Relaxed structures: F-43m SiC(100) on Pnma Sr3GeO(010)

10 cells of SiC(100) on 2 of Sr3GeO(010), with [02-1] along [10-1]; the film is strained by +3.6% and +3.5% in the plane and −2.6% along its normal. The learned potential PET-MAD placed the film on the substrate, for up to three pairs of terminations. DFT then relaxed up to 6 Å on each side of the interface, with the rest of the substrate held and the rest of the film rigid, and the same atoms of each slab alone.

The strained slab of F-43m SiC(100) alone (90 C and 90 Si atoms), relaxed in r2SCAN+rVV10:
180
Lattice="7.1166 7.1282 0 -7.1166 7.1282 0 0 0 33.6" pbc="T T F"
Si 3.229 4.952 6.801
Si -1.044 6.373 6.793
Si -5.311 7.801 6.794
Si 4.648 9.227 6.792
Si 0.384 10.655 6.79
C -0.373 10.273 8.449
C 1.144 11.032 8.448
C -1.708 2.475 8.451
C 2.468 4.571 8.46
C 3.991 5.328 8.461
C -1.802 5.992 8.451
C -0.284 6.752 8.45
C -6.071 7.42 8.451
C -4.552 8.176 8.454
C 3.888 8.849 8.452
Si -0.329 1.387 9.338
Si 2.516 2.807 9.343
Si -1.754 4.232 9.342
Si 1.088 5.663 9.343
Si -3.175 7.086 9.342
Si 3.941 7.092 9.344
Si -0.33 8.514 9.339
Si 2.514 9.939 9.343
Si -1.746 11.361 9.343
Si 1.092 12.79 9.339
C 1.046 2.188 10.428
C -3.224 3.611 10.427
C -0.286 4.858 10.431
C -4.554 6.284 10.428
C 2.471 6.461 10.422
C 5.413 7.711 10.431
C -1.798 7.891 10.428
C 1.139 9.132 10.432
C -3.131 10.565 10.425
C -0.374 12.168 10.429
Si 0.381 3.521 11.537
Si -3.888 4.947 11.535
Si 3.226 4.949 11.455
Si -1.04 6.377 11.455
Si 6.076 6.373 11.538
Si -5.31 7.803 11.453
Si 1.806 7.795 11.535
Si -2.464 9.227 11.533
Si 4.65 9.227 11.454
Si 0.382 10.652 11.451
C -1.058 2.804 12.562
C 1.819 4.242 12.562
C -2.449 5.668 12.56
C 4.636 5.653 12.56
C -6.718 7.095 12.56
C 0.368 7.083 12.564
C -3.9 8.508 12.561
C 3.24 8.518 12.561
C -1.026 9.945 12.56
C 1.789 11.356 12.561
Si -0.331 1.384 13.622
Si 2.516 2.81 13.622
Si -1.754 4.236 13.622
Si 1.093 5.661 13.622
Si -3.177 7.087 13.622
Si 3.939 7.087 13.622
Si -0.331 8.512 13.622
Si 2.516 9.938 13.622
Si -1.754 11.364 13.622
Si 1.093 12.789 13.622
C 1.093 2.097 14.682
C -3.177 3.523 14.682
C -0.331 4.948 14.682
C -4.601 6.374 14.682
C 2.516 6.374 14.682
C -1.754 7.8 14.682
C 5.363 7.8 14.682
C 1.093 9.225 14.682
C -3.177 10.651 14.682
C -0.331 12.077 14.682
Si 0.381 3.523 15.742
Si -3.889 4.948 15.742
Si 3.228 4.948 15.742
Si -1.042 6.374 15.742
Si 6.074 6.374 15.742
Si -5.312 7.8 15.742
Si 1.804 7.8 15.742
Si -2.466 9.225 15.742
Si 4.651 9.225 15.742
Si 0.381 10.651 15.742
C -1.042 2.81 16.801
C 1.804 4.236 16.801
C -2.466 5.661 16.801
C 4.651 5.661 16.801
C -6.735 7.087 16.801
C 0.381 7.087 16.801
C -3.889 8.513 16.801
C 3.228 8.512 16.801
C -1.042 9.938 16.801
C 1.804 11.364 16.801
Si -0.331 1.384 17.861
Si 2.516 2.81 17.861
Si -1.754 4.236 17.861
Si 1.093 5.661 17.861
Si -3.177 7.087 17.861
Si 3.939 7.087 17.861
Si -0.331 8.512 17.861
Si 2.516 9.938 17.861
Si -1.754 11.364 17.861
Si 1.093 12.789 17.861
C 1.093 2.097 18.921
C -3.177 3.523 18.921
C -0.331 4.948 18.921
C -4.601 6.374 18.921
C 2.516 6.374 18.921
C -1.754 7.8 18.921
C 5.363 7.8 18.921
C 1.093 9.225 18.921
C -3.177 10.651 18.921
C -0.331 12.077 18.921
Si 0.381 3.523 19.981
Si -3.889 4.948 19.981
Si 3.228 4.948 19.981
Si -1.042 6.374 19.981
Si 6.074 6.374 19.981
Si -5.312 7.8 19.981
Si 1.804 7.8 19.981
Si -2.466 9.225 19.981
Si 4.651 9.225 19.981
Si 0.381 10.651 19.981
C -1.038 2.798 21.038
C 1.797 4.249 21.039
C 4.655 5.65 21.038
C -2.473 5.674 21.039
C -6.743 7.1 21.039
C 0.385 7.075 21.038
C -3.885 8.501 21.038
C 3.22 8.526 21.039
C -1.05 9.951 21.039
C 1.809 11.352 21.038
Si -0.333 1.385 22.128
Si 2.513 2.81 22.064
Si -1.757 4.236 22.064
Si 1.09 5.662 22.128
Si -3.18 7.087 22.128
Si 3.936 7.087 22.064
Si -0.333 8.513 22.064
Si 2.514 9.938 22.128
Si -1.756 11.364 22.128
Si 1.09 12.79 22.064
C 1.168 2.138 23.166
C -3.102 3.563 23.166
C -0.412 4.91 23.165
C -4.682 6.336 23.165
C 2.591 6.414 23.166
C -1.679 7.84 23.166
C 5.281 7.761 23.165
C 1.011 9.187 23.165
C -3.259 10.612 23.165
C -0.255 12.117 23.166
Si 0.377 3.526 24.247
Si 3.224 4.949 24.246
Si -3.893 4.952 24.247
Si -1.046 6.375 24.246
Si 6.07 6.377 24.247
Si -5.316 7.8 24.246
Si 1.8 7.803 24.247
Si -2.469 9.229 24.247
Si 4.647 9.226 24.246
Si 0.377 10.652 24.246
C 0.085 0.547 25.159
C -0.755 2.228 25.157
C 1.508 4.824 25.159
C 4.938 5.079 25.157
C -2.762 6.249 25.159
C 0.668 6.505 25.157
C -3.601 7.93 25.157
C 2.931 9.1 25.159
C -1.339 10.526 25.159
C 2.092 10.782 25.157
Si -0.321 1.401 26.762
Si 1.103 5.678 26.762
Si -3.167 7.103 26.762
Si 2.526 9.955 26.762
Si -1.744 11.38 26.762

The interface (90 C, 20 Ge, 20 O, 90 Si and 60 Sr atoms), relaxed in r2SCAN+rVV10:
280
Lattice="7.1166 7.1282 0 -7.1166 7.1282 0 0 0 60.48" pbc="T T F"
O -3.478 3.915 7.604
O 3.639 3.915 7.604
Sr -1.606 5 7.802
Sr -5.075 5.384 7.845
Sr 2.041 5.384 7.845
Sr -1.606 12.128 7.802
Sr -3.649 9.92 9.632
Sr 3.467 9.92 9.632
Sr -0.098 0.613 9.907
Ge -3.261 6.902 9.918
Ge 3.856 6.902 9.918
Sr -0.098 7.742 9.907
Ge 0.242 3.669 9.958
Ge 0.242 10.797 9.958
Sr -5.11 5.509 12.04
Sr 2.006 5.509 12.04
Sr -1.58 5.107 12.054
Sr -1.58 12.235 12.054
O 0.027 0.052 12.376
O 0.027 7.18 12.376
O -3.538 10.638 12.448
O 3.579 10.637 12.448
Sr 1.606 1.997 12.738
Sr -1.987 8.707 12.733
Sr 5.129 8.707 12.733
Sr 1.606 9.125 12.738
Ge -0.117 3.537 14.932
Sr -3.513 3.969 14.932
Sr 3.603 3.969 14.932
Sr 0.045 6.723 14.932
Ge -3.675 7.155 14.932
Ge 3.441 7.155 14.932
Ge -0.117 10.665 14.932
Sr 0.045 13.851 14.932
Sr 1.608 1.954 17.154
Sr -1.95 8.738 17.154
Sr 5.166 8.738 17.154
Sr 1.608 9.082 17.154
O 0 0 17.449
O -3.558 3.564 17.449
O 3.558 3.564 17.449
O 0 7.128 17.449
Sr -1.608 5.174 17.743
Sr -5.166 5.518 17.743
Sr 1.95 5.518 17.743
Sr -1.608 12.302 17.743
Sr -0.045 0.405 19.966
Ge 0.117 3.591 19.966
Ge -3.441 7.101 19.966
Ge 3.675 7.101 19.966
Sr -0.045 7.533 19.966
Sr -3.603 10.287 19.966
Sr 3.513 10.287 19.966
Ge 0.117 10.719 19.966
Sr -1.608 5.174 22.189
Sr -5.166 5.518 22.189
Sr 1.95 5.518 22.189
Sr -1.608 12.302 22.189
O 0 0 22.483
O -3.558 3.564 22.483
O 3.558 3.564 22.483
O 0 7.128 22.483
Sr 1.608 1.954 22.778
Sr -1.95 8.738 22.778
Sr 5.166 8.738 22.778
Sr 1.608 9.082 22.778
Ge -0.117 3.537 25
Sr -3.513 3.969 25
Sr 3.603 3.969 25
Sr 0.045 6.723 25
Ge -3.675 7.155 25
Ge 3.441 7.155 25
Ge -0.117 10.665 25
Sr 0.045 13.851 25
Sr 5.322 8.857 27.176
Sr 1.738 8.97 27.206
O 3.517 3.568 27.326
Sr -1.906 8.881 27.348
O -3.537 3.591 27.457
Sr 1.778 1.818 27.57
O 7.071 7.082 27.556
O -0.007 7.156 27.576
Sr -5.235 5.464 27.739
Sr -1.732 5.324 27.806
Sr -1.775 12.285 27.786
Sr 1.777 5.238 27.91
Ge 3.526 7.209 29.452
Ge -0.169 3.328 29.778
Ge 0.341 10.881 29.768
Ge -3.339 7.222 29.89
Sr 3.612 10.171 30.042
Sr 6.643 7.256 30.124
Sr 0.035 7.779 30.078
Sr -4.901 5.493 32.034
Sr 1.938 2.488 32.058
Sr -1.237 5.038 32.217
Sr -1.559 10.49 32.166
O -3.322 3.477 32.436
Sr 2.865 6.506 32.374
C 0.958 4.681 33.646
C 5.036 5.74 33.711
C -0.569 8.649 33.696
C 3.517 10.58 33.735
C -4.894 7.546 33.77
O -3.426 10.204 34.058
Si 2.929 8.86 34.708
Si 4.374 4.486 34.848
Si 5.632 6.961 34.844
Si -1.268 7.433 34.849
Si 0.346 3.523 34.899
Si -2.713 4.776 34.902
Si -5.419 6.257 34.909
Si -4.123 8.789 34.854
Si 0.034 9.87 34.864
Si 1.473 5.843 34.958
C 4.434 8.124 35.793
C 1.57 2.455 35.911
C -1.275 3.873 35.876
C -2.713 8.11 35.946
C 1.576 9.537 35.907
C -1.281 10.893 35.886
C 0.103 13.797 35.859
C 2.989 5.234 35.96
C -4.145 5.327 36.001
C 0.13 6.691 35.976
Si 0.816 1.015 36.932
Si -1.984 2.41 36.895
Si 3.702 6.683 36.949
Si -0.564 12.336 36.941
Si 2.278 3.839 37.022
Si -0.57 5.282 37.012
Si -3.42 6.724 37.028
Si 0.867 8.114 36.989
Si -1.987 9.511 36.993
Si 2.271 10.973 36.956
C -0.588 1.706 38.013
C 5.133 5.968 38.009
C -4.873 7.43 38.034
C 2.295 7.403 38.034
C 3.71 10.247 38.001
C 0.852 11.676 38.034
C 0.846 4.549 38.066
C -1.995 5.983 38.067
C -0.559 8.82 38.058
C -3.407 10.246 38.058
Si 0.135 3.121 39.097
Si -2.707 4.544 39.089
Si 4.414 4.556 39.094
Si -5.559 5.985 39.088
Si 1.568 5.976 39.102
Si -1.275 7.404 39.111
Si 5.834 7.398 39.079
Si -4.138 8.83 39.103
Si 2.999 8.834 39.085
Si 0.141 10.253 39.098
C 1.564 2.413 40.161
C -1.282 3.839 40.161
C -4.129 5.264 40.161
C 2.987 5.264 40.161
C 0.141 6.69 40.161
C -2.706 8.115 40.161
C 4.411 8.115 40.161
C 1.564 9.541 40.161
C -1.282 10.967 40.161
C 0.141 13.818 40.161
Si 0.852 0.987 41.221
Si -1.994 2.413 41.221
Si 2.276 3.839 41.221
Si -0.571 5.264 41.221
Si -3.417 6.69 41.221
Si 3.699 6.69 41.221
Si 0.853 8.115 41.221
Si -1.994 9.541 41.221
Si 2.276 10.967 41.221
Si -0.571 12.392 41.221
C -0.571 1.7 42.281
C 0.852 4.551 42.281
C -1.994 5.977 42.281
C 5.122 5.977 42.281
C -4.841 7.403 42.281
C 2.276 7.402 42.281
C -0.571 8.828 42.281
C -3.417 10.254 42.281
C 3.699 10.254 42.281
C 0.853 11.679 42.281
Si 0.141 3.126 43.34
Si -2.706 4.551 43.34
Si 4.411 4.551 43.34
Si -5.552 5.977 43.34
Si 1.564 5.977 43.34
Si -1.282 7.402 43.34
Si 5.834 7.402 43.34
Si -4.129 8.828 43.34
Si 2.987 8.828 43.34
Si 0.141 10.254 43.34
C 1.564 2.413 44.4
C -1.282 3.839 44.4
C -4.129 5.264 44.4
C 2.987 5.264 44.4
C 0.141 6.69 44.4
C -2.706 8.115 44.4
C 4.411 8.115 44.4
C 1.564 9.541 44.4
C -1.282 10.967 44.4
C 0.141 13.818 44.4
Si 0.852 0.987 45.46
Si -1.994 2.413 45.46
Si 2.276 3.839 45.46
Si -0.571 5.264 45.46
Si -3.417 6.69 45.46
Si 3.699 6.69 45.46
Si 0.853 8.115 45.46
Si -1.994 9.541 45.46
Si 2.276 10.967 45.46
Si -0.571 12.392 45.46
C -0.571 1.7 46.52
C 0.852 4.551 46.52
C -1.994 5.977 46.52
C 5.122 5.977 46.52
C -4.841 7.403 46.52
C 2.276 7.402 46.52
C -0.571 8.828 46.52
C -3.417 10.254 46.52
C 3.699 10.254 46.52
C 0.853 11.679 46.52
Si 0.141 3.127 47.568
Si -2.703 4.55 47.567
Si 4.411 4.552 47.568
Si -5.552 5.978 47.568
Si 1.567 5.976 47.567
Si -1.282 7.403 47.568
Si 5.837 7.402 47.567
Si -4.126 8.827 47.567
Si 2.987 8.829 47.568
Si 0.144 10.253 47.567
C 1.567 2.412 48.628
C -1.28 3.838 48.643
C -4.127 5.263 48.628
C 2.99 5.264 48.643
C 0.143 6.689 48.628
C -2.703 8.115 48.643
C 4.413 8.114 48.628
C 1.567 9.54 48.643
C -1.28 10.966 48.628
C 0.143 13.817 48.643
Si 0.865 1.002 49.682
Si -1.997 2.396 49.682
Si 2.273 3.821 49.682
Si -0.558 5.279 49.682
Si -3.42 6.672 49.682
Si 3.712 6.704 49.682
Si 0.85 8.098 49.682
Si -1.981 9.555 49.682
Si 2.289 10.981 49.682
Si -0.573 12.375 49.682
C -0.566 1.698 50.751
C 0.858 4.548 50.75
C -1.99 5.975 50.751
C 5.128 5.974 50.75
C -4.835 7.399 50.75
C 2.28 7.4 50.751
C -0.565 8.825 50.75
C -3.413 10.251 50.751
C 3.705 10.251 50.75
C 0.857 11.677 50.751
Si -0.122 3.257 51.756
Si -2.422 4.409 51.753
Si 4.148 4.683 51.756
Si 1.848 5.835 51.753
Si -5.816 6.108 51.756
Si 6.118 7.26 51.753
Si -1.546 7.534 51.756
Si -3.845 8.686 51.753
Si 2.724 8.96 51.756
Si 0.425 10.112 51.753
C -1.27 3.843 52.892
C 3 5.268 52.892
C -2.693 8.12 52.892
C 1.576 9.545 52.892
C 0.153 13.822 52.892

The strained slab of F-43m SiC(100) alone (90 C and 90 Si atoms), relaxed in r2SCAN+rVV10:
180
Lattice="7.1166 7.1282 0 -7.1166 7.1282 0 0 0 33.6" pbc="T T F"
C 0.539 4.731 7.25
C 4.809 6.156 7.25
C -5.153 7.583 7.25
C -0.883 9.008 7.25
C 3.386 10.434 7.25
Si 0.27 3.44 8.353
Si -2.86 4.297 8.353
Si 4.54 4.865 8.353
Si 1.41 5.723 8.352
Si -5.423 6.292 8.354
Si 5.68 7.148 8.353
Si -1.153 7.717 8.353
Si -4.283 8.574 8.353
Si 3.117 9.143 8.354
Si -0.013 10 8.353
C 1.568 2.467 9.369
C -1.304 3.841 9.371
C -4.125 5.318 9.37
C 2.966 5.267 9.37
C 0.145 6.744 9.37
C -2.727 8.118 9.371
C 4.415 8.169 9.37
C 1.543 9.544 9.371
C -1.279 11.021 9.37
C 0.119 13.821 9.371
Si 0.833 1.021 10.416
Si -1.993 2.436 10.449
Si 2.277 3.861 10.449
Si -0.59 5.298 10.416
Si -3.416 6.713 10.45
Si 3.679 6.723 10.416
Si 0.854 8.139 10.45
Si -2.013 9.575 10.416
Si 2.257 11 10.416
Si -0.57 12.416 10.45
C -0.575 1.726 11.501
C 0.838 4.582 11.492
C -1.998 6.003 11.502
C 5.107 6.008 11.492
C -4.856 7.434 11.492
C 2.271 7.429 11.502
C -0.585 8.86 11.493
C -3.422 10.28 11.502
C 3.685 10.285 11.492
C 0.848 11.706 11.501
Si 0.133 3.158 12.558
Si -2.717 4.576 12.558
Si 4.403 4.583 12.558
Si -5.56 6.009 12.558
Si 1.553 6.002 12.558
Si -1.29 7.435 12.558
Si 5.823 7.428 12.558
Si -4.141 8.853 12.558
Si 2.979 8.861 12.558
Si 0.13 10.279 12.558
C 1.554 2.442 13.621
C -1.292 3.867 13.621
C -4.139 5.293 13.621
C 2.978 5.293 13.621
C 0.131 6.718 13.621
C -2.716 8.144 13.621
C 4.401 8.144 13.621
C 1.554 9.57 13.621
C -1.292 10.995 13.621
C 0.131 13.847 13.621
Si 0.842 1.016 14.681
Si -2.004 2.442 14.681
Si 2.266 3.867 14.681
Si -0.581 5.293 14.681
Si -3.427 6.719 14.681
Si 3.689 6.718 14.681
Si 0.842 8.144 14.681
Si -2.004 9.57 14.681
Si 2.266 10.995 14.681
Si -0.581 12.421 14.681
C -0.581 1.729 15.74
C 0.843 4.58 15.74
C -2.004 6.006 15.74
C 5.112 6.006 15.74
C -4.851 7.431 15.74
C 2.266 7.431 15.74
C -0.581 8.857 15.74
C -3.427 10.283 15.74
C 3.689 10.283 15.74
C 0.842 11.708 15.74
Si 0.131 3.154 16.8
Si -2.716 4.58 16.8
Si 4.401 4.58 16.8
Si -5.562 6.006 16.8
Si 1.554 6.006 16.8
Si -1.292 7.431 16.8
Si 5.824 7.431 16.8
Si -4.139 8.857 16.8
Si 2.977 8.857 16.8
Si 0.131 10.283 16.8
C 1.554 2.442 17.86
C -1.292 3.867 17.86
C -4.139 5.293 17.86
C 2.978 5.293 17.86
C 0.131 6.718 17.86
C -2.716 8.144 17.86
C 4.401 8.144 17.86
C 1.554 9.57 17.86
C -1.292 10.995 17.86
C 0.131 13.847 17.86
Si 0.842 1.016 18.919
Si -2.004 2.442 18.919
Si 2.266 3.867 18.919
Si -0.581 5.293 18.919
Si -3.427 6.719 18.919
Si 3.689 6.718 18.919
Si 0.842 8.144 18.919
Si -2.004 9.57 18.919
Si 2.266 10.995 18.919
Si -0.581 12.421 18.919
C -0.581 1.729 19.979
C 0.843 4.58 19.979
C -2.004 6.006 19.979
C 5.112 6.006 19.979
C -4.851 7.431 19.979
C 2.266 7.431 19.979
C -0.581 8.857 19.979
C -3.427 10.283 19.979
C 3.689 10.283 19.979
C 0.842 11.708 19.979
Si 0.131 3.155 21.027
Si -2.713 4.579 21.027
Si 4.401 4.581 21.027
Si -5.562 6.007 21.027
Si 1.557 6.005 21.027
Si -1.292 7.432 21.027
Si 5.827 7.43 21.027
Si -4.136 8.856 21.027
Si 2.978 8.858 21.027
Si 0.134 10.282 21.027
C 1.557 2.441 22.087
C -1.29 3.867 22.103
C -4.137 5.292 22.087
C 2.98 5.292 22.103
C 0.133 6.718 22.087
C -2.713 8.144 22.103
C 4.403 8.143 22.087
C 1.556 9.569 22.103
C -1.29 10.995 22.087
C 0.133 13.846 22.103
Si 0.855 1.03 23.141
Si -2.007 2.424 23.141
Si 2.263 3.85 23.141
Si -0.568 5.307 23.141
Si -3.43 6.701 23.141
Si 3.702 6.733 23.141
Si 0.84 8.127 23.141
Si -1.991 9.584 23.141
Si 2.279 11.01 23.141
Si -0.583 12.404 23.141
C -0.576 1.726 24.21
C 0.848 4.577 24.21
C -2 6.003 24.21
C 5.118 6.003 24.21
C -4.845 7.428 24.21
C 2.27 7.429 24.21
C -0.575 8.854 24.21
C -3.423 10.28 24.21
C 3.695 10.279 24.21
C 0.847 11.706 24.21
Si -0.132 3.286 25.216
Si -2.432 4.438 25.213
Si 4.138 4.712 25.216
Si 1.838 5.864 25.213
Si -5.826 6.137 25.216
Si 6.108 7.289 25.213
Si -1.556 7.563 25.216
Si -3.855 8.715 25.213
Si 2.714 8.988 25.216
Si 0.415 10.14 25.213
C -1.28 3.872 26.352
C 2.99 5.297 26.352
C -2.703 8.148 26.352
C 1.566 9.574 26.352
C 0.143 13.851 26.352
